Trigonal YInS2 from first principles

This crystal was modelled from YInSe2 (R-3m; itself a constructed crystal) by replacing Se by S.

The geometry is from r2SCAN (VASP, 450 eV cutoff) under symmetry constraints. Single-point runs followed with the hybrid HSE06 (VASP). Values from PBEsol (Quantum ESPRESSO) follow a separate relaxation.

Computing times, on virtual CPUs of a shared Intel Xeon server
Method | k-points | One run
r2SCAN (VASP) | 8×8×8 | not given
PBEsol (Quantum ESPRESSO) | 8×8×8 | 3.4 min on 1 CPU
SCAN (GPAW) | 8×8×8 | not given
r2SCAN0 (VASP) | 5×5×5 | not given
HSE06 (VASP) | 5×5×5 | not given
One run is the wall time to compute the 4-atom cell from scratch, at fixed geometry with those k-points, plus any analysis of its bands, orbitals and charges, which differs between methods.

The formation energy's elemental references include the S8 molecule.

data_YInS2
_symmetry_space_group_name_H-M 'R-3m'
_symmetry_Int_Tables_number 166
_cell_length_a 3.984
_cell_length_b 3.984
_cell_length_c 22.478
_cell_angle_alpha 90
_cell_angle_beta 90
_cell_angle_gamma 120
loop_
_atom_site_label
_atom_site_fract_x
_atom_site_fract_y
_atom_site_fract_z
S1 0 0 0.2662
Y1 0 0 0
In1 0 0 0.5

Band gap (eV): r2SCAN gives 1.28, HSE06 gives 1.56, PBEsol gives 0.88
Formation energy (eV/atom): r2SCAN gives −1.640, PBEsol gives −1.444
Volume per atom (Å³): r2SCAN gives 25.75, PBEsol gives 24.46
Bulk modulus (GPa): PBEsol gives 48
Harmonic-mean electron mass (m_e): r2SCAN gives 1.063, PBEsol gives 0.893
Harmonic-mean hole mass (m_e): r2SCAN gives 0.31, PBEsol gives 0.27

In r2SCAN the gap is indirect; the valence edge is mainly S p and In s. r2SCAN0 typically makes a semiconductor's gap 0.7 eV too wide. The hybrid r2SCAN0 in the program VASP disagrees on the band gap, giving 2.38 eV.

At 0 K, r2SCAN finds no imaginary vibration at the zone centre, though the machine-learned potential SevenNet-l3i5 finds it unstable, with imaginary vibration in a supercell of 16 atoms (down to 37i cm⁻¹).